Relaxed surfaces of Ti4C2Ga (P63/mmc)

Miller indices refer to the conventional cell with roughly a = 3.1 Å, c = 22.9 Å. A slab's termination, or an adsorbate's site, needn't be the most stable one. Unless it was free, the lattice is the bulk crystal's, which may come from another functional.

A (10-11) slab (16 C, 8 Ga and 32 Ti atoms), relaxed in r2SCAN:
56
Lattice="3.0725 0 0 1.5363 23.1475 0 0 0 28.3568" pbc="T T F"
Ga 3.073 16.89 7.768
Ti 1.536 14.65 8.181
C 3.073 13.383 8.749
Ti 1.536 18.98 8.684
C 3.073 20.069 9.528
Ti 1.536 12.207 9.582
Ti 1.536 0.633 10.035
Ga 1.536 16.628 10.132
Ti 1.536 21.053 10.579
Ti 3.073 14.374 10.699
C 3.073 1.772 10.769
Ti 1.536 9.484 11.109
Ti 3.073 18.68 11.24
C 1.536 13.132 11.439
C 3.073 8.152 11.568
Ti 1.536 2.657 11.903
Ti 3.073 11.87 12.139
C 1.536 19.73 12.235
Ti 3.073 0.261 12.4
Ti 1.536 7.009 12.409
Ga 3.073 16.3 12.794
Ga 3.073 4.713 13.075
Ti 1.536 13.997 13.339
Ti 3.073 20.748 13.252
C 1.536 1.278 13.476
Ti 3.073 9.171 13.516
Ti 1.536 18.406 13.875
C 3.073 12.766 14.063
C 1.536 7.934 14.294
Ti 3.073 2.295 14.481
Ti 1.536 11.53 14.841
C 3.073 19.422 14.881
Ti 3.073 6.704 15.018
Ti 3.073 23.1 15.105
Ga 1.536 15.987 15.282
Ga 1.536 4.4 15.563
Ti 3.073 13.691 15.948
Ti 1.536 20.439 15.957
C 3.073 0.97 16.122
Ti 1.536 8.831 16.218
Ti 3.073 18.043 16.454
C 1.536 12.548 16.789
C 3.073 7.568 16.918
Ti 1.536 2.02 17.117
Ti 3.073 11.216 17.248
C 1.536 18.929 17.588
Ti 1.536 6.327 17.658
Ti 1.536 22.795 17.778
Ga 3.073 4.073 18.225
Ti 3.073 20.068 18.322
C 1.536 0.631 18.829
Ti 3.073 8.494 18.775
C 1.536 7.318 19.608
Ti 3.073 1.72 19.673
Ti 3.073 6.05 20.176
Ga 1.536 3.81 20.589

A (0001) slab (4 C, 2 Ga and 8 Ti atoms), relaxed in r2SCAN:
14
Lattice="3.0725 0 0 -1.5363 2.6609 0 0 0 35.1574" pbc="T T F"
Ti 1.536 0.887 7.366
C 0 1.774 8.475
Ti 0 0 9.641
Ga 1.536 0.887 11.83
Ti 0 0 14.033
C 0 1.774 15.161
Ti 1.536 0.887 16.312
Ti 0 1.774 18.845
C 1.536 0.887 19.997
Ti 0 0 21.124
Ga 0 1.774 23.328
Ti 0 0 25.517
C 1.536 0.887 26.683
Ti 0 1.774 27.792

A (10-13) slab (20 C, 10 Ga and 40 Ti atoms), relaxed in r2SCAN:
70
Lattice="3.0725 0 0 1.5363 24.3403 0 0 0 29.5945" pbc="T T F"
Ti 3.073 18.087 7.657
Ga 3.073 15.529 8.51
C 1.536 19.076 8.517
Ti 1.536 13.292 8.614
C 3.073 11.932 8.889
Ti 1.536 10.61 9.448
Ti 3.073 19.808 9.778
Ti 1.536 22.48 9.827
Ti 1.536 17.391 9.968
Ti 1.536 7.628 10.367
C 3.073 6.226 10.529
C 3.073 23.432 10.769
Ga 1.536 14.806 10.938
Ti 3.073 12.475 11.007
Ti 1.536 4.931 11.107
C 3.073 18.215 11.182
Ga 3.073 2.573 11.369
C 1.536 11.116 11.461
Ti 3.073 9.734 11.865
Ti 1.536 24.201 12.015
Ti 3.073 21.746 12.14
Ti 1.536 18.996 12.358
Ti 3.073 16.568 12.505
Ti 3.073 6.798 12.641
C 1.536 5.436 13.15
Ga 3.073 13.937 13.419
C 1.536 22.58 13.362
Ti 1.536 11.578 13.498
Ga 1.536 1.691 13.606
Ti 3.073 4.094 13.62
C 1.536 17.357 13.705
C 3.073 10.198 13.937
Ti 1.536 8.832 14.39
Ti 3.073 23.373 14.548
Ti 1.536 20.932 14.68
Ti 3.073 18.149 14.915
Ti 1.536 15.708 15.046
Ti 1.536 5.909 15.205
C 3.073 4.543 15.657
C 3.073 21.724 15.889
Ti 3.073 10.647 15.975
Ga 1.536 13.05 15.988
Ti 1.536 3.163 16.096
Ga 3.073 0.804 16.176
C 3.073 16.501 16.232
C 1.536 9.305 16.444
Ti 3.073 7.943 16.954
Ti 1.536 22.513 17.09
Ti 3.073 20.085 17.237
Ti 1.536 17.335 17.454
Ti 3.073 14.88 17.58
Ti 3.073 5.007 17.73
C 1.536 3.625 18.134
Ga 3.073 12.168 18.226
C 1.536 20.866 18.413
Ti 1.536 9.81 18.488
Ti 3.073 2.266 18.588
Ga 3.073 24.275 18.657
C 1.536 15.649 18.826
C 3.073 8.515 19.066
Ti 1.536 7.113 19.228
Ti 3.073 21.69 19.627
Ti 3.073 16.601 19.767
Ti 1.536 19.273 19.816
Ti 1.536 4.131 20.147
C 3.073 2.808 20.706
Ti 1.536 1.449 20.981
C 3.073 20.005 21.077
Ga 1.536 23.552 21.084
Ti 1.536 20.994 21.938

A (1 0 -1 11) slab (28 C, 14 Ga and 56 Ti atoms), relaxed in r2SCAN:
98
Lattice="3.0725 0 0 1.5363 37.2217 0 0 0 30.2391" pbc="T T F"
Ti 3.073 6.544 7.379
C 1.536 7.94 7.62
Ti 3.073 24.285 7.745
Ti 3.073 9.249 8.109
Ti 1.536 4.48 8.952
C 1.536 24.639 9.005
Ga 1.536 11.232 9.196
C 3.073 5.842 9.32
Ti 1.536 22.506 9.301
Ti 1.536 7.253 9.698
Ti 1.536 13.884 9.875
Ti 3.073 24.665 10.492
Ti 3.073 2.347 10.573
Ga 3.073 9.306 10.841
C 3.073 22.563 10.762
C 1.536 3.724 10.909
Ti 3.073 20.502 10.98
C 3.073 14.215 11.127
Ti 3.073 5.139 11.301
Ti 3.073 12.034 11.432
Ga 3.073 27.324 11.387
Ti 1.536 0.238 12.196
Ti 1.536 22.625 12.2
C 1.536 20.486 12.401
Ti 1.536 29.515 12.41
C 3.073 1.623 12.536
Ga 1.536 7.186 12.492
Ti 1.536 14.203 12.607
Ti 1.536 18.373 12.628
C 3.073 30.934 12.602
Ga 1.536 25.384 12.821
Ti 1.536 3.039 12.917
C 1.536 12.082 12.894
Ti 1.536 9.968 13.082
Ti 1.536 32.229 13.138
Ti 3.073 20.517 13.852
Ti 1.536 35.312 13.863
C 3.073 18.4 14.03
Ga 3.073 5.103 14.118
Ti 3.073 27.458 14.094
C 3.073 36.731 14.145
Ti 3.073 12.085 14.316
Ti 3.073 16.297 14.295
C 1.536 28.857 14.397
Ti 3.073 0.935 14.536
C 3.073 9.974 14.507
Ga 3.073 23.279 14.512
Ti 3.073 7.881 14.742
Ti 3.073 30.291 14.704
Ti 1.536 18.436 15.497
Ti 3.073 33.248 15.535
Ga 1.536 3.038 15.727
C 1.536 16.343 15.733
Ti 1.536 25.382 15.703
C 1.536 34.682 15.842
Ti 1.536 10.021 15.944
Ti 1.536 14.232 15.923
Ga 1.536 21.214 16.121
C 3.073 26.807 16.094
Ti 3.073 36.081 16.145
C 1.536 7.917 16.209
Ti 1.536 5.8 16.387
Ti 1.536 28.227 16.376
Ti 1.536 31.31 17.101
Ti 3.073 16.349 17.157
C 3.073 14.236 17.345
Ti 3.073 23.278 17.322
Ga 3.073 0.933 17.418
Ti 3.073 7.945 17.611
Ti 3.073 12.114 17.632
C 3.073 32.605 17.637
Ga 3.073 19.131 17.747
C 1.536 24.695 17.703
C 3.073 5.831 17.838
Ti 1.536 34.024 17.829
Ti 3.073 3.692 18.039
Ti 3.073 26.079 18.043
Ti 1.536 14.283 18.807
Ti 1.536 21.178 18.938
Ga 3.073 36.215 18.852
C 1.536 12.102 19.112
Ti 1.536 5.815 19.259
C 3.073 22.593 19.33
Ga 1.536 17.011 19.398
C 1.536 3.754 19.477
Ti 1.536 1.653 19.747
Ti 1.536 23.97 19.666
Ti 3.073 12.433 20.364
Ti 3.073 19.064 20.541
Ti 3.073 3.811 20.938
C 1.536 20.475 20.919
Ga 3.073 15.085 21.044
C 3.073 1.678 21.234
Ti 3.073 21.838 21.287
Ti 1.536 17.068 22.13
Ti 1.536 2.032 22.495
C 3.073 18.377 22.619
Ti 1.536 19.773 22.86

A (10-12) slab (16 C, 8 Ga and 32 Ti atoms), relaxed in r2SCAN with the first 25 atoms held:
56
Lattice="3.0725 0 0 0 23.6019 0 0 0 28.0294" pbc="T T F"
C 0 7.247 11.925
Ti 0 22.838 11.892
C 1.536 12.155 12.151
Ti 1.536 20.166 12.184
Ti 1.536 5.946 12.535
Ti 0 17.747 12.535
Ti 0 10.837 12.756
Ga 0 3.601 12.902
C 1.536 0.154 13.015
C 1.536 18.648 13.654
Ga 0 15.201 13.766
Ti 0 7.965 13.912
Ti 0 1.055 14.134
Ti 1.536 12.856 14.134
C 1.536 6.647 14.518
Ti 1.536 22.238 14.484
C 0 11.555 14.743
Ti 0 19.566 14.777
Ti 0 5.346 15.127
Ti 1.536 17.147 15.127
Ti 1.536 10.237 15.349
Ga 1.536 3.001 15.495
C 0 23.156 15.607
C 0 18.048 16.246
Ga 1.536 14.601 16.359
Ti 0 18.776 7.611
C 1.536 19.85 8.358
Ga 0 16.271 8.716
Ti 1.536 14.024 9.081
C 0 12.7 9.507
Ti 0 20.72 9.54
Ti 1.536 23.416 9.528
Ti 1.536 18.314 9.959
Ti 1.536 11.442 10.214
C 0 0.866 10.384
C 0 19.266 11.077
Ga 1.536 15.807 11.169
Ti 1.536 1.662 11.585
Ti 1.536 8.595 11.56
Ti 0 13.465 11.554
Ti 1.536 7.355 16.521
Ti 1.536 0.491 16.711
Ti 0 12.237 16.729
C 0 6.032 17.097
Ti 0 21.69 17.123
Ti 1.536 19.04 17.16
C 1.536 10.993 17.411
Ti 1.536 4.729 17.715
Ti 0 9.625 17.725
Ga 0 2.423 18.045
C 1.536 22.559 18.277
Ti 0 6.776 19.033
Ti 0 23.542 19.236
C 1.536 5.524 19.75
Ti 0 4.204 20.188
Ga 1.536 1.929 20.369

A (20-23) slab (32 C, 16 Ga and 64 Ti atoms), relaxed in r2SCAN with the first 62 atoms held:
112
Lattice="3.0725 0 0 1.5363 46.6758 0 0 0 28.9611" pbc="T T F"
Ti 3.073 23.298 11.669
Ti 3.073 13.911 11.84
Ti 1.536 9.016 11.891
Ti 1.536 30.034 11.938
Ti 3.073 34.929 11.887
Ti 1.536 20.647 12.109
C 1.536 42.779 12.35
Ga 3.073 27.712 12.435
Ti 1.536 2.129 12.495
C 1.536 12.646 12.521
C 3.073 7.734 12.568
Ti 3.073 18.251 12.593
C 1.536 24.277 12.739
Ga 3.073 39.343 12.654
Ti 1.536 46.409 12.98
Ti 1.536 6.469 13.249
Ti 3.073 11.364 13.198
Ti 3.073 32.126 13.201
Ti 1.536 37.022 13.151
Ti 3.073 43.758 13.42
Ga 3.073 4.147 13.746
C 1.536 19.213 13.661
Ti 3.073 25.239 13.806
C 3.073 35.756 13.831
C 1.536 30.844 13.879
Ti 1.536 41.362 13.904
C 1.536 0.712 14.05
Ga 3.073 15.778 13.965
Ti 1.536 22.843 14.291
Ti 3.073 8.561 14.512
Ti 1.536 13.456 14.462
Ti 1.536 34.474 14.509
Ti 3.073 29.579 14.56
Ti 3.073 20.192 14.731
C 3.073 42.324 14.971
Ti 3.073 1.673 15.117
C 3.073 12.191 15.142
Ga 1.536 27.257 15.057
C 1.536 7.279 15.19
Ti 1.536 17.796 15.215
Ga 1.536 38.888 15.275
C 3.073 23.822 15.361
Ti 3.073 45.953 15.602
Ti 1.536 10.909 15.82
Ti 1.536 31.671 15.823
Ti 3.073 36.567 15.773
Ti 3.073 6.014 15.871
Ti 1.536 43.302 16.042
C 3.073 18.758 16.282
Ga 1.536 3.692 16.368
Ti 1.536 24.784 16.428
C 3.073 30.389 16.501
C 1.536 35.301 16.453
Ti 3.073 40.907 16.526
Ga 1.536 15.323 16.586
C 3.073 0.257 16.672
Ti 3.073 22.388 16.912
Ti 1.536 8.106 17.134
Ti 3.073 13.001 17.083
Ti 3.073 34.019 17.131
Ti 1.536 29.124 17.181
Ti 1.536 19.737 17.352
Ti 3.073 18.998 7.618
Ga 3.073 40.15 7.74
Ti 1.536 37.884 8.041
C 1.536 20.109 8.307
C 3.073 36.59 8.55
Ti 1.536 42.202 8.759
Ga 3.073 16.567 8.867
Ti 1.536 14.342 9.342
Ti 1.536 23.744 9.278
Ti 1.536 35.376 9.332
Ti 3.073 21.048 9.436
C 3.073 43.243 9.659
C 3.073 13.045 9.837
Ti 1.536 18.671 9.997
C 3.073 24.841 10.073
Ga 1.536 39.777 10.083
Ti 3.073 37.486 10.544
Ti 1.536 0.166 10.565
Ti 1.536 11.828 10.608
Ti 1.536 32.589 10.792
Ti 1.536 44.171 10.768
C 3.073 19.686 11.054
Ti 1.536 25.704 11.229
C 3.073 31.239 11.179
C 1.536 36.216 11.225
Ga 1.536 16.233 11.337
Ti 3.073 41.786 11.3
C 3.073 1.266 11.359
Ga 3.073 26.812 17.623
Ti 1.536 1.249 17.721
C 1.536 41.769 17.663
C 3.073 6.818 17.797
C 1.536 11.792 17.834
C 1.536 23.316 18.037
Ti 3.073 10.442 18.227
Ti 1.536 45.539 18.253
Ti 3.073 31.217 18.412
Ti 1.536 5.548 18.477
Ti 3.073 42.868 18.457
Ga 3.073 3.257 18.939
Ti 3.073 24.352 18.94
C 1.536 29.997 19.181
C 3.073 46.467 19.363
Ti 3.073 7.659 19.689
Ti 3.073 28.696 19.674
Ga 1.536 26.418 19.955
Ti 3.073 0.831 20.264
C 1.536 6.445 20.47
Ti 3.073 5.151 20.981
Ga 1.536 2.885 21.28

A (20-21) slab (32 C, 16 Ga and 64 Ti atoms), relaxed in r2SCAN:
112
Lattice="3.0725 0 0 1.5363 46.065 0 0 0 29.0891" pbc="T T F"
Ga 3.073 17.107 7.777
Ti 1.536 14.895 8.315
Ti 1.536 19.244 8.574
C 3.073 13.663 8.955
Ga 3.073 40.041 9.12
C 3.073 20.377 9.357
Ti 3.073 24.1 9.647
Ti 1.536 37.833 9.645
Ti 1.536 12.535 9.852
Ti 1.536 42.175 9.892
Ti 3.073 32.86 10.147
Ga 1.536 16.978 10.151
C 1.536 25.279 10.313
C 3.073 36.61 10.279
Ti 1.536 21.417 10.352
C 1.536 31.612 10.673
C 3.073 43.32 10.661
Ti 3.073 14.761 10.846
Ti 1.536 1.003 10.952
Ti 3.073 19.087 11.145
Ti 1.536 35.456 11.14
Ti 3.073 26.226 11.396
Ti 1.536 9.902 11.528
Ga 1.536 39.906 11.494
C 3.073 2.182 11.619
Ti 3.073 30.547 11.641
Ti 1.536 44.369 11.647
C 1.536 13.563 11.654
Ti 1.536 23.868 12.033
C 3.073 8.599 12.06
C 1.536 20.19 12.079
Ti 3.073 37.676 12.205
Ti 3.073 12.342 12.423
Ga 1.536 28.332 12.461
Ti 1.536 32.818 12.542
Ti 3.073 42.04 12.452
Ti 1.536 3.131 12.702
Ga 3.073 16.801 12.831
Ti 1.536 7.505 12.964
Ti 3.073 21.265 13.037
C 3.073 24.943 13.048
C 1.536 36.466 13.001
Ti 3.073 0.768 13.334
C 3.073 31.633 13.427
C 1.536 43.152 13.38
Ti 1.536 14.533 13.503
Ga 3.073 5.25 13.756
Ti 1.536 18.963 13.793
Ti 3.073 35.289 13.829
Ti 3.073 9.725 13.948
Ti 1.536 26.016 13.994
Ga 3.073 39.755 14.141
Ti 1.536 30.46 14.245
C 3.073 13.345 14.294
Ti 3.073 44.227 14.336
C 1.536 1.844 14.35
C 3.073 20.035 14.739
C 1.536 8.535 14.795
Ti 3.073 23.717 14.753
Ti 1.536 37.485 14.844
Ga 3.073 28.19 14.948
Ti 1.536 12.154 15.141
Ti 1.536 41.929 15.095
Ti 3.073 2.917 15.296
Ga 1.536 16.629 15.333
Ti 3.073 32.656 15.261
Ti 3.073 7.347 15.586
C 1.536 24.793 15.709
C 3.073 36.312 15.662
Ti 1.536 21.112 15.755
C 3.073 43.002 16.041
Ti 1.536 0.615 16.052
Ti 3.073 14.375 16.125
C 1.536 31.478 16.088
Ga 1.536 5.079 16.258
Ti 3.073 18.749 16.388
Ti 1.536 35.127 16.547
Ti 3.073 25.905 16.637
Ga 1.536 39.612 16.629
Ti 1.536 9.538 16.666
Ti 3.073 30.268 16.884
C 3.073 1.689 17.01
C 1.536 13.281 17.029
Ti 1.536 44.077 17.056
C 3.073 8.317 17.435
Ti 1.536 23.576 17.443
Ti 3.073 37.398 17.449
C 1.536 19.698 17.47
Ti 3.073 11.977 17.561
Ga 1.536 28.039 17.595
Ti 3.073 41.719 17.693
Ti 1.536 2.793 17.944
Ti 1.536 32.489 17.949
Ti 3.073 20.877 18.137
Ti 1.536 7.119 18.244
C 3.073 24.625 18.429
C 1.536 36.333 18.416
Ti 3.073 0.463 18.737
C 3.073 31.335 18.81
C 1.536 42.666 18.777
Ga 3.073 4.902 18.938
Ti 3.073 35.085 18.943
Ti 3.073 9.345 19.237
Ti 1.536 25.769 19.198
Ti 1.536 30.111 19.445
Ti 3.073 43.845 19.442
C 1.536 1.503 19.732
Ga 3.073 27.904 19.969
C 1.536 8.217 20.134
Ti 3.073 2.636 20.515
Ti 3.073 6.985 20.774
Ga 1.536 4.773 21.312

A (10-19) slab (24 C, 12 Ga and 48 Ti atoms), relaxed in r2SCAN:
84
Lattice="3.0725 0 0 1.5363 33.2 0 0 0 28.8422" pbc="T T F"
Ti 3.073 7.623 7.352
C 1.536 9.04 7.455
Ti 3.073 10.392 7.805
Ti 1.536 23.309 7.824
Ga 1.536 12.486 8.668
C 3.073 23.792 9.045
Ti 1.536 5.728 9.116
Ti 1.536 15.193 9.087
C 3.073 7.118 9.353
Ti 3.073 21.704 9.547
Ti 1.536 8.558 9.59
C 3.073 15.643 10.301
Ga 3.073 10.731 10.505
Ti 1.536 23.974 10.519
Ti 3.073 13.504 10.821
Ti 3.073 3.749 10.949
C 1.536 21.893 10.994
C 1.536 5.154 11.14
Ga 1.536 26.735 11.147
Ti 3.073 6.611 11.391
Ti 1.536 19.848 11.467
Ti 1.536 15.782 11.779
Ti 3.073 29.041 11.946
C 1.536 30.475 12
C 1.536 13.697 12.269
Ga 1.536 8.766 12.375
Ti 3.073 22.128 12.412
Ti 3.073 31.816 12.41
Ti 1.536 11.616 12.664
Ti 1.536 1.774 12.825
Ga 3.073 24.951 12.764
C 3.073 20.04 12.86
C 3.073 3.221 12.96
Ti 1.536 4.672 13.208
Ti 3.073 17.969 13.342
Ti 3.073 13.846 13.685
Ti 1.536 27.157 13.825
C 3.073 28.582 13.985
C 3.073 11.759 14.083
Ga 3.073 6.887 14.19
Ti 1.536 30.041 14.154
Ti 1.536 20.232 14.308
Ti 3.073 9.699 14.534
Ga 1.536 23.045 14.652
Ti 1.536 33.091 14.688
C 1.536 18.173 14.76
C 1.536 1.35 14.857
Ti 3.073 2.775 15.017
Ti 1.536 16.086 15.157
Ti 1.536 11.963 15.5
Ti 3.073 25.26 15.634
C 1.536 26.711 15.883
C 1.536 9.892 15.982
Ti 3.073 28.158 16.017
Ga 1.536 4.981 16.079
Ti 3.073 18.316 16.179
Ti 1.536 7.804 16.43
Ti 3.073 31.316 16.432
Ga 3.073 21.166 16.467
C 3.073 16.235 16.573
C 1.536 32.657 16.842
Ti 1.536 0.891 16.896
Ti 3.073 14.15 17.063
Ti 3.073 10.084 17.375
Ti 1.536 23.321 17.451
Ga 3.073 3.197 17.695
C 3.073 24.778 17.703
C 3.073 8.039 17.848
Ti 1.536 26.182 17.893
Ti 1.536 16.428 18.021
Ti 3.073 5.957 18.323
Ga 1.536 19.201 18.338
C 1.536 14.288 18.542
Ti 1.536 8.227 19.295
Ti 3.073 21.373 19.253
C 1.536 22.814 19.489
Ti 3.073 24.203 19.727
C 1.536 6.14 19.797
Ti 3.073 14.739 19.755
Ga 3.073 17.446 20.174
Ti 3.073 6.622 21.018
Ti 1.536 19.54 21.038
C 3.073 20.892 21.387
Ti 1.536 22.308 21.49

A (1 0 -1 10) slab (24 C, 12 Ga and 48 Ti atoms), relaxed in r2SCAN with the first 48 atoms held:
84
Lattice="3.0725 0 0 0 35.1677 0 0 0 29.5988" pbc="T T F"
C 1.536 21.312 11.698
Ga 1.536 26.175 11.9
Ti 1.536 19.219 11.989
Ti 1.536 14.876 12.39
Ga 1.536 7.92 12.48
Ti 1.536 0.964 12.569
C 1.536 12.784 12.682
C 0 2.386 12.858
Ti 1.536 10.703 12.986
Ti 0 28.286 12.986
Ti 1.536 3.796 13.133
Ti 0 21.38 13.133
C 1.536 29.696 13.261
C 0 19.298 13.438
Ti 0 31.118 13.55
Ga 0 24.162 13.64
Ti 0 17.206 13.729
Ti 0 12.863 14.13
Ga 0 5.907 14.219
Ti 0 34.119 14.309
C 0 10.77 14.421
C 1.536 0.372 14.598
Ti 0 8.689 14.726
Ti 1.536 26.273 14.726
Ti 0 1.782 14.873
Ti 1.536 19.366 14.873
C 0 27.683 15.001
C 1.536 17.285 15.177
Ti 1.536 29.105 15.29
Ga 1.536 22.149 15.379
Ti 1.536 15.193 15.469
Ti 1.536 10.85 15.869
Ga 1.536 3.894 15.959
Ti 1.536 32.105 16.049
C 1.536 8.757 16.161
C 0 33.527 16.337
Ti 1.536 6.676 16.466
Ti 0 24.26 16.466
Ti 0 17.353 16.613
Ti 1.536 34.937 16.613
C 1.536 25.67 16.741
C 0 15.272 16.917
Ti 0 27.091 17.029
Ga 0 20.135 17.119
Ti 0 13.179 17.209
Ti 0 8.836 17.609
Ga 0 1.88 17.699
C 0 6.744 17.901
Ti 0 7.046 7.427
C 1.536 8.455 7.611
Ti 0 9.786 8.047
Ti 1.536 22.886 8.607
Ga 1.536 11.84 9.017
Ti 1.536 5.044 9.095
C 0 6.419 9.393
Ti 1.536 7.845 9.71
Ti 1.536 14.523 9.657
C 0 23.291 9.854
Ti 0 21.173 10.239
Ti 0 2.981 10.839
Ga 0 9.949 10.767
C 0 14.868 10.905
C 1.536 4.377 11.09
Ti 0 12.691 11.239
Ti 1.536 23.389 11.335
Ti 0 5.816 11.407
Ti 1.536 22.239 18.192
Ti 0 4.666 18.263
Ti 1.536 15.365 18.36
C 0 23.678 18.509
C 1.536 13.187 18.693
Ga 1.536 18.107 18.832
Ti 1.536 25.075 18.76
Ti 1.536 6.882 19.359
C 1.536 4.765 19.745
Ti 0 13.533 19.942
Ti 0 20.211 19.889
C 1.536 21.637 20.206
Ti 0 23.012 20.504
Ga 0 16.215 20.581
Ti 0 5.17 20.991
Ti 1.536 18.27 21.552
C 0 19.601 21.987
Ti 1.536 21.009 22.171

A (10-14) slab (20 C, 10 Ga and 40 Ti atoms), relaxed in r2SCAN with the first 28 atoms held:
70
Lattice="3.0725 0 0 0 25.338 0 0 0 27.3381" pbc="T T F"
Ti 0 5.557 11.526
C 0 22.314 11.464
C 1.536 4.143 11.849
Ga 1.536 0.373 12.059
Ti 0 2.745 12.179
Ti 0 15.413 12.179
Ti 1.536 17.853 12.331
Ti 0 20.528 12.592
Ti 1.536 10.298 12.744
Ti 1.536 22.967 12.744
Ga 0 12.67 12.864
C 0 8.9 13.074
Ti 1.536 7.486 13.397
C 1.536 16.067 13.459
Ti 1.536 4.439 13.941
C 1.536 21.196 13.879
C 0 3.025 14.264
Ga 0 24.593 14.474
Ti 1.536 1.627 14.594
Ti 1.536 14.296 14.594
Ti 0 16.735 14.746
Ti 1.536 19.41 15.007
Ti 0 9.18 15.159
Ti 0 21.849 15.159
Ga 1.536 11.552 15.279
C 1.536 7.782 15.489
Ti 0 6.368 15.812
C 0 14.949 15.874
Ti 0 17.318 7.493
Ti 1.536 12.451 8.035
Ti 0 22.077 8.09
C 0 11.07 8.193
Ga 0 14.697 8.174
C 1.536 18.2 8.438
Ti 1.536 9.698 8.634
C 1.536 23.121 8.894
Ti 1.536 6.617 9.332
C 0 5.206 9.353
Ti 0 18.923 9.748
Ga 0 1.393 9.832
Ti 1.536 3.853 9.786
Ti 1.536 16.465 9.781
Ti 0 23.95 10.161
Ti 0 11.424 10.35
Ti 1.536 21.469 10.303
Ga 1.536 13.773 10.484
C 1.536 10.024 10.679
Ti 0 8.607 10.966
C 0 17.21 11.044
C 0 20.053 16.294
Ti 0 3.318 16.372
C 1.536 1.901 16.66
Ga 1.536 23.49 16.854
Ti 0 0.5 16.988
Ti 1.536 15.793 17.035
Ti 0 13.313 17.177
Ga 0 10.532 17.506
Ti 1.536 8.072 17.552
Ti 0 18.339 17.59
Ti 1.536 20.798 17.557
Ti 1.536 5.308 18.006
C 0 6.719 17.985
C 1.536 14.142 18.444
Ti 1.536 2.226 18.704
C 1.536 19.063 18.9
C 0 0.855 19.145
Ti 0 15.186 19.248
Ga 0 22.566 19.164
Ti 1.536 24.812 19.303
Ti 0 19.945 19.845

A (10-15) slab (20 C, 10 Ga and 40 Ti atoms), relaxed in r2SCAN:
70
Lattice="3.0725 0 0 1.5363 26.5657 0 0 0 28.0162" pbc="T T F"
Ti 3.073 26.229 7.988
Ti 1.536 20.48 8.358
Ti 3.073 15.514 8.694
C 1.536 14.121 8.788
Ga 1.536 17.788 8.883
C 3.073 0.542 8.975
Ti 3.073 12.721 9.164
C 3.073 21.328 9.335
C 1.536 8.063 9.726
Ti 3.073 9.481 9.79
Ga 1.536 4.158 9.999
Ti 3.073 6.674 10.078
Ti 1.536 25.273 10.18
Ti 1.536 1.226 10.283
Ti 3.073 19.513 10.558
Ti 1.536 22.001 10.687
Ti 1.536 14.371 10.956
C 3.073 12.953 11.216
Ga 3.073 16.755 11.176
Ti 1.536 11.51 11.42
C 3.073 26.005 11.441
Ti 1.536 8.279 11.895
C 1.536 20.196 11.852
Ga 3.073 2.925 12.077
C 3.073 6.831 12.165
Ti 1.536 5.416 12.415
Ti 3.073 24.156 12.503
Ti 3.073 0.088 12.707
Ti 1.536 18.371 12.926
Ti 3.073 20.849 13.122
Ti 3.073 13.124 13.292
C 1.536 11.68 13.526
Ga 1.536 15.554 13.5
Ti 3.073 10.243 13.755
C 1.536 24.81 13.801
C 3.073 18.993 14.215
Ti 3.073 6.995 14.262
Ga 1.536 1.683 14.516
C 1.536 5.557 14.491
Ti 3.073 4.113 14.724
Ti 1.536 22.954 14.894
Ti 3.073 25.432 15.09
Ti 3.073 17.149 15.309
Ti 1.536 19.647 15.514
Ti 1.536 11.821 15.601
C 3.073 10.406 15.851
Ga 3.073 14.313 15.939
Ti 1.536 8.958 16.121
C 3.073 23.607 16.164
Ti 1.536 5.727 16.597
C 1.536 17.798 16.575
Ga 3.073 0.482 16.841
C 3.073 4.285 16.8
Ti 1.536 2.866 17.06
Ti 3.073 21.802 17.33
Ti 1.536 24.29 17.458
Ti 1.536 16.011 17.733
Ti 3.073 18.53 17.836
Ti 3.073 10.563 17.938
Ga 1.536 13.079 18.017
Ti 3.073 7.756 18.226
C 1.536 9.174 18.29
C 1.536 22.475 18.681
Ti 3.073 4.516 18.853
C 3.073 16.695 19.041
Ga 3.073 26.015 19.133
C 1.536 3.117 19.228
Ti 3.073 1.724 19.323
Ti 3.073 23.323 19.658
Ti 1.536 17.574 20.028

A (10-18) slab (24 C, 12 Ga and 48 Ti atoms), relaxed in r2SCAN:
84
Lattice="3.0725 0 0 0 31.3348 0 0 0 29.2485" pbc="T T F"
Ti 1.536 31.136 7.512
Ti 0 15.409 8.019
C 1.536 16.826 8.043
Ti 0 18.199 8.317
C 0 0.361 8.7
Ga 1.536 20.341 9.052
Ti 1.536 23.069 9.298
Ti 0 29.645 9.334
Ti 1.536 13.605 9.908
C 0 15.011 10.045
Ti 1.536 0.636 10.16
Ti 1.536 16.469 10.2
C 0 23.598 10.481
Ga 1.536 3.447 10.608
C 1.536 29.927 10.767
Ga 0 18.699 10.993
Ti 0 21.494 11.136
C 1.536 7.22 11.246
Ti 0 5.794 11.273
Ti 1.536 27.914 11.359
Ti 0 8.59 11.587
Ti 0 11.738 11.901
Ti 1.536 23.833 11.945
C 1.536 13.181 11.965
Ti 0 14.642 12.112
Ti 0 30.247 12.17
Ga 0 1.758 12.321
C 1.536 21.784 12.568
C 0 28.183 12.738
Ga 1.536 16.863 12.972
Ti 1.536 19.732 13.093
Ti 1.536 4.024 13.26
Ti 0 26.144 13.345
C 0 5.464 13.351
Ti 1.536 6.921 13.412
Ti 1.536 9.967 13.811
C 0 11.433 13.953
Ti 0 22.023 13.973
Ti 1.536 12.867 14.072
Ti 1.536 28.462 14.172
Ga 1.536 31.268 14.358
C 0 19.966 14.5
C 1.536 26.435 14.748
Ga 0 15.132 14.891
Ti 0 17.938 15.076
Ti 0 2.199 15.176
C 1.536 3.633 15.296
Ti 1.536 24.378 15.275
Ti 0 5.099 15.438
Ti 0 8.145 15.837
C 1.536 9.601 15.897
Ti 1.536 20.256 15.903
Ti 0 11.042 15.988
Ti 0 26.669 16.155
Ga 0 29.537 16.277
C 1.536 18.217 16.511
C 0 24.616 16.68
Ga 1.536 13.308 16.928
Ti 1.536 0.424 17.137
Ti 1.536 16.154 17.079
C 0 1.885 17.284
Ti 1.536 3.327 17.347
Ti 0 22.567 17.303
Ti 1.536 6.476 17.662
Ti 0 18.487 17.89
C 0 7.846 18.003
Ti 1.536 9.272 17.975
Ti 1.536 24.906 18.113
Ga 1.536 27.701 18.255
C 0 16.474 18.481
Ga 0 11.619 18.64
C 1.536 22.803 18.767
Ti 0 29.931 19.048
Ti 0 14.43 19.088
C 1.536 0.055 19.204
Ti 0 1.461 19.34
Ti 1.536 16.756 19.915
Ti 0 23.332 19.951
Ga 0 26.06 20.197
C 1.536 14.704 20.548
Ti 1.536 28.202 20.931
C 0 29.575 21.205
Ti 1.536 30.991 21.229
Ti 0 15.265 21.737
